Relaxed crystal structures

Y3S4 (I-43d), relaxed in r2SCAN+rVV10:
{"group": "I-43d", "cell": {"a": 8.295}, "sites": [["Y", "12a", 0.375, 0, 0.25], ["S", "16c", 0.0701, 0.0701, 0.0701]]}

Pm3S4 (I-43d), relaxed in r2SCAN+rVV10:
{"group": "I-43d", "cell": {"a": 8.491}, "sites": [["Pm", "12a", 0.375, 0, 0.25], ["S", "16c", 0.0734, 0.0734, 0.0734]]}

Nd3S4 (I-43d), relaxed in r2SCAN+rVV10:
{"group": "I-43d", "cell": {"a": 8.56}, "sites": [["Nd", "12a", 0.375, 0, 0.25], ["S", "16c", 0.074, 0.074, 0.074]]}

Pm3S4 (I-42d), relaxed in r2SCAN+rVV10:
{"group": "I-42d", "cell": {"a": 8.616, "c": 8.306}, "sites": [["Pm", "4a", 0, 0, 0], ["Pm", "8d", 0.3527, 0.25, 0.125], ["S", "16e", 0.0689, 0.3247, 0.9463]]}

Nd3S4 (I-42d), relaxed in r2SCAN+rVV10:
{"group": "I-42d", "cell": {"a": 8.675, "c": 8.392}, "sites": [["Nd", "4a", 0, 0, 0], ["Nd", "8d", 0.3552, 0.25, 0.125], ["S", "16e", 0.0699, 0.3256, 0.9471]]}

Ac3S4 (I-43d), relaxed in r2SCAN+rVV10:
{"group": "I-43d", "cell": {"a": 9.013}, "sites": [["Ac", "12a", 0.375, 0, 0.25], ["S", "16c", 0.0755, 0.0755, 0.0755]]}

Ac3O4 (I-43d), relaxed in r2SCAN+rVV10:
{"group": "I-43d", "cell": {"a": 7.806}, "sites": [["Ac", "12a", 0.375, 0, 0.25], ["O", "16c", 0.0755, 0.0755, 0.0755]]}

Ac3S4 (Pnma), relaxed in r2SCAN+rVV10:
{"group": "Pnma", "cell": {"a": 12.116, "b": 4.331, "c": 15.048}, "sites": [["Ac", "4c", 0.7357, 0.25, 0.6457], ["Ac", "4c", 0.4325, 0.25, 0.1088], ["Ac", "4c", 0.3875, 0.25, 0.5997], ["S", "4c", 0.2318, 0.25, 0.2112], ["S", "4c", 0.1586, 0.25, 0.4845], ["S", "4c", 0.4806, 0.25, 0.7874], ["S", "4c", 0.4356, 0.25, 0.4042]]}
